Relaxed structures from a DFT study of the aqueous cleavage of the Si-N bond of Si(NH2)3-N(SiH3)2 (a cluster model of silicon nitride) by water (helped by NH3); 3 further explicit waters

They can include metastable forms and fragments. Learned potentials proposed many of the starting structures.

The reactants' complex (23 H, 5 N, 4 O and 3 Si atoms, singlet), relaxed in B3LYP-D4 in a continuum of water:
35
pbc="F F F"
N 0.752 0.097 0.646
Si -0.966 -0.008 0.511
N -1.298 -1.133 -0.76
N -1.676 1.478 -0.006
N -1.554 -0.479 2.081
Si -1.03 -1.967 2.825
Si -2.695 0.528 2.928
O -0.057 -0.221 -3.161
N 2.724 1.963 -1.566
O 2.54 -1.133 -2.651
O 2.119 -2.263 -0.092
O 0.044 2.405 -2.2
H 1.228 0.598 -0.105
H 1.117 0.428 1.539
H -0.903 -2.067 -0.643
H -2.278 -1.234 -1.028
H -1.608 2.295 0.6
H -2.601 1.454 -0.437
H -0.099 -1.72 3.957
H -2.192 -2.726 3.351
H -0.333 -2.787 1.807
H -2.175 1.904 3.128
H -3.995 0.624 2.218
H -2.924 -0.091 4.259
H -0.02 0.744 -2.966
H -0.507 -0.587 -2.356
H 3.282 2.57 -2.171
H 2.919 0.999 -1.855
H 3.099 2.077 -0.621
H 2.445 -1.556 -1.769
H 1.633 -0.81 -2.863
H 2.916 -2.337 0.453
H 1.631 -1.477 0.272
H 0.986 2.29 -1.885
H -0.526 2.142 -1.44

The products' complex (23 H, 5 N, 4 O and 3 Si atoms, singlet), relaxed in B3LYP-D4 in a continuum of water:
35
pbc="F F F"
N -0.126 1.279 -2.064
Si 0.61 0.791 -0.323
N 1.421 0.492 1.532
N -0.66 1.663 0.461
N -0.969 -1.968 1.479
Si -0.229 -3.255 2.346
Si -2.512 -1.237 1.685
O 2 1.635 -0.785
N -0.201 4.212 -2.351
O 2.599 -2.296 0.096
O -0.977 -2.005 -2.29
O 0.579 -0.798 -0.591
H 0.459 0.898 -2.812
H -1.061 0.888 -2.207
H 1.66 1.341 2.054
H 0.769 -0.043 2.114
H -1.494 1.964 -0.034
H -0.829 1.621 1.46
H 1.007 -2.827 3.057
H 0.156 -4.384 1.456
H -1.194 -3.756 3.359
H -3.431 -2.211 2.331
H -2.498 -0.022 2.548
H -3.07 -0.837 0.368
H -0.398 -1.563 0.703
H 1.828 -1.706 -0.193
H -1.013 4.611 -2.828
H 0.625 4.568 -2.838
H 2.27 -0.078 1.473
H 3.262 -2.199 -0.602
H -0.183 2.315 -2.21
H -0.59 -1.874 -3.167
H -0.183 4.621 -1.414
H -0.36 -1.513 -1.655
H 2.732 1.674 -0.156

An intermediate (23 H, 5 N, 4 O and 3 Si atoms, singlet), relaxed in B3LYP-D4 in a continuum of water:
35
pbc="F F F"
N -0.291 1.145 2.069
Si 0.34 0.376 0.273
N 0.989 -0.216 -1.5
N 0.755 1.989 -0.161
N 1.599 -0.548 1.123
Si 1.226 -2.16 1.62
Si 3.121 0.224 1.392
O -2.748 -1.15 1.968
N -0.918 0.922 -3.431
O -3.022 1.073 -0.979
O -1.628 -2.275 -1.642
O -1.068 -0.386 0.095
H 0.421 1.675 2.58
H -1.101 1.761 1.959
H 1.954 0.055 -1.708
H -2.248 -1.737 2.552
H 0.6 2.802 0.427
H 1.127 2.25 -1.069
H 2.414 -2.76 2.277
H 0.097 -2.2 2.588
H 0.847 -3.023 0.47
H 2.988 1.447 2.229
H 4.031 -0.716 2.095
H 3.774 0.632 0.119
H -2.08 -0.859 1.272
H 0.379 0.162 -2.262
H -1.708 1.09 -2.799
H -0.668 1.823 -3.844
H -2.971 1.95 -0.574
H -0.591 0.386 2.685
H -2.276 0.553 -0.557
H -1.265 0.338 -4.194
H -1.64 -1.843 -2.508
H -1.391 -1.542 -0.994
H 0.952 -1.235 -1.571

An intermediate (23 H, 5 N, 4 O and 3 Si atoms, singlet), relaxed in B3LYP-D4 in a continuum of water:
35
pbc="F F F"
N -1.358 0.199 -0.707
Si -0.048 -0.397 0.327
N -0.741 0.559 1.767
N 1.503 0.434 0.537
N -0.259 -2.035 1.047
Si -0.565 -3.368 -0.011
Si -0.193 -2.269 2.753
O 1.244 3.143 -0.23
N 1.003 0.402 -3.343
O -1.033 3.211 1.35
O -0.596 2.425 -2.208
O 0.617 -1.182 -1.216
H -1.619 -0.403 -1.486
H -2.204 0.497 -0.226
H -1.67 0.251 2.058
H -0.169 0.569 2.613
H 2.322 0.031 0.088
H 1.754 0.712 1.485
H 0.64 -3.96 -0.655
H -1.161 -4.467 0.806
H -1.556 -3.058 -1.071
H 0.883 -1.456 3.379
H -1.458 -1.95 3.472
H 0.113 -3.696 3.044
H 1.398 2.175 -0.039
H 0.49 3.349 0.37
H 0.657 -0.012 -4.213
H 0.879 -0.28 -2.522
H 1.992 0.644 -3.459
H -0.935 2.201 1.509
H -0.989 3.61 2.231
H 0.085 2.833 -1.625
H -0.929 1.666 -1.643
H 1.456 -1.639 -1.069
H 0.451 1.261 -3.11

An intermediate (23 H, 5 N, 4 O and 3 Si atoms, singlet), relaxed in B3LYP-D4 in a continuum of water:
35
pbc="F F F"
N 1.114 0.766 0.168
Si -0.561 0.384 0.445
N -1.233 -1.216 0.62
N 0.056 0.117 2.452
N -1.61 1.705 1.002
Si -0.98 3.315 0.948
Si -3.21 1.318 1.53
O -0.893 0.478 -1.269
N 3.117 -1.301 -3.011
O 2.894 -1.471 -0.257
O 0.674 -3.134 -0.366
O -0.088 -1.721 -2.761
H 1.693 1.147 0.912
H 1.329 1.231 -0.711
H -1.908 -1.511 -0.084
H -1.491 -1.595 1.528
H -0.728 -0.1 3.073
H 0.488 0.963 2.833
H -2.036 4.274 1.353
H 0.177 3.483 1.87
H -0.507 3.683 -0.412
H -3.997 0.637 0.467
H -3.197 0.41 2.71
H -3.92 2.563 1.912
H -1.831 0.575 -1.482
H 3.454 -0.416 -3.399
H 2.122 -1.376 -3.249
H 0.738 -0.638 2.566
H 3.604 -2.046 -3.513
H 3.063 -1.407 -1.243
H 2.277 -0.719 -0.077
H 0.03 -2.506 0.049
H 1.533 -2.653 -0.292
H -0.368 -0.912 -2.27
H 0.196 -2.327 -2.045

An intermediate (23 H, 5 N, 4 O and 3 Si atoms, singlet), relaxed in B3LYP-D4 in a continuum of water:
35
pbc="F F F"
N 1.771 0.105 -0.715
Si 0.146 0.781 -0.53
N 0.229 0.844 -2.751
N -0.041 2.506 -0.666
N 0.118 0.743 1.337
Si -1.481 0.399 1.921
Si 1.159 1.724 2.307
O -3.322 0.629 -1.758
N 0.94 -2.129 1.561
O 1.713 -2.511 -1.745
O -0.817 -2.728 -0.491
O -1.114 -0.227 -0.714
H 2.33 0.488 -1.475
H 2.352 0.125 0.121
H 0.931 1.448 -3.187
H -3.71 1.217 -1.093
H -0.45 3.024 0.107
H -0.25 2.965 -1.548
H -2.571 1.182 1.289
H -1.834 -1.042 1.916
H -1.497 0.801 3.365
H 0.647 3.107 2.528
H 1.359 1.125 3.655
H 2.493 1.842 1.665
H -2.449 0.312 -1.342
H -0.682 1.135 -3.111
H 0.758 -2.526 2.488
H 0.793 -1.093 1.579
H 1.904 -2.338 1.285
H 1.747 -1.591 -1.358
H 0.834 -2.827 -1.461
H 0.271 -2.528 0.852
H -1.673 -3.152 -0.335
H -0.995 -1.707 -0.596
H 0.389 -0.103 -3.101

An intermediate (23 H, 5 N, 4 O and 3 Si atoms, singlet), relaxed in B3LYP-D4 in a continuum of water:
35
pbc="F F F"
N 1.778 0.046 -0.809
Si 0.173 0.749 -0.685
N 0.15 0.888 -2.685
N 0.018 2.472 -0.567
N 0.221 0.593 1.376
Si -1.495 0.373 1.843
Si 1.197 1.719 2.338
O -3.334 0.499 -1.796
N 1.163 -2.071 1.776
O 1.528 -2.644 -1.684
O -1.029 -2.81 -0.557
O -1.112 -0.227 -0.657
H 2.378 0.426 -1.542
H 2.341 -0.032 0.035
H 0.856 1.505 -3.099
H -3.705 1.19 -1.228
H -0.387 2.924 0.248
H -0.176 3.032 -1.393
H -2.399 1.326 1.172
H -1.926 -1.034 1.795
H -1.526 0.759 3.29
H 0.453 2.99 2.48
H 1.443 1.141 3.681
H 2.491 1.946 1.658
H -2.467 0.235 -1.345
H -0.763 1.221 -3.009
H 1.024 -2.427 2.724
H 0.635 -0.383 1.515
H 2.139 -2.251 1.532
H 1.653 -1.705 -1.386
H 0.629 -2.854 -1.345
H 0.591 -2.644 1.152
H -1.742 -3.122 -1.131
H -1.078 -1.793 -0.593
H 0.282 -0.037 -3.104
